Relaxed crystal structures

LaNi4Pd (Cmmm), relaxed in PBE:
{"group": "Cmmm", "cell": {"a": 4.913, "b": 9.215, "c": 4.049}, "sites": [["La", "2a", 0, 0, 0], ["Ni", "4i", 0, 0.3111, 0], ["Ni", "4f", 0.25, 0.25, 0.5], ["Pd", "2c", 0.5, 0, 0.5]]}

La2MgPd2 (P4/mbm), relaxed in PBE:
{"group": "P4/mbm", "cell": {"a": 7.884, "c": 4.07}, "sites": [["La", "4h", 0.1711, 0.6711, 0.5], ["Pd", "4g", 0.3684, 0.8684, 0], ["Mg", "2a", 0, 0, 0]]}

La6YPd3 (P63mc), relaxed in PBE:
{"group": "P6_3mc", "cell": {"a": 10.346, "c": 6.561}, "sites": [["Y", "2b", "1/3", "2/3", 0.025], ["La", "6c", 0.1273, 0.8727, 0.2281], ["La", "6c", 0.5392, 0.4608, 0.0343], ["Pd", "6c", 0.8096, 0.1904, 0.2902]]}

LaRhPd2 (P4/mmm), relaxed in PBE:
{"group": "P4/mmm", "cell": {"a": 4.179, "c": 4.247}, "sites": [["La", "1a", 0, 0, 0], ["Rh", "1c", 0.5, 0.5, 0], ["Pd", "2e", 0, 0.5, 0.5]]}

LaRh3 (Pm-3m), relaxed in PBE:
{"group": "Pm-3m", "cell": {"a": 4.137}, "sites": [["La", "1a", 0, 0, 0], ["Rh", "3c", 0, 0.5, 0.5]]}

LaY6Pd3 (P63mc), relaxed in PBE:
{"group": "P6_3mc", "cell": {"a": 10.02, "c": 6.352}, "sites": [["La", "2b", "1/3", "2/3", 0.03], ["Y", "6c", 0.124, 0.876, 0.2178], ["Y", "6c", 0.5395, 0.4605, 0.025], ["Pd", "6c", 0.8113, 0.1887, 0.2828]]}

La3Y4Pd3 (P63mc), relaxed in PBE:
{"group": "P6_3mc", "cell": {"a": 10.109, "c": 6.538}, "sites": [["Y", "2b", "1/3", "2/3", 0.028], ["La", "6c", 0.1312, 0.8688, 0.2374], ["Y", "6c", 0.5409, 0.4591, 0.0404], ["Pd", "6c", 0.808, 0.192, 0.2884]]}

LaY2Pd (Pnma), relaxed in PBE:
{"group": "Pnma", "cell": {"a": 7.195, "b": 9.908, "c": 6.619}, "sites": [["La", "4c", 0.0216, 0.25, 0.8602], ["Y", "8d", 0.1758, 0.0624, 0.3281], ["Pd", "4c", 0.883, 0.25, 0.4263]]}

La3Y3ScPd3 (P63mc), relaxed in PBE:
{"group": "P6_3mc", "cell": {"a": 9.95, "c": 6.56}, "sites": [["Sc", "2b", "1/3", "2/3", 0.02], ["La", "6c", 0.1314, 0.8686, 0.2188], ["Y", "6c", 0.5396, 0.4604, 0.0271], ["Pd", "6c", 0.8026, 0.1974, 0.2922]]}

La4Y3Pd3 (P63mc), relaxed in PBE:
{"group": "P6_3mc", "cell": {"a": 10.191, "c": 6.565}, "sites": [["La", "2b", "1/3", "2/3", 0.03], ["La", "6c", 0.129, 0.871, 0.2411], ["Y", "6c", 0.5398, 0.4602, 0.0425], ["Pd", "6c", 0.8093, 0.1907, 0.2865]]}
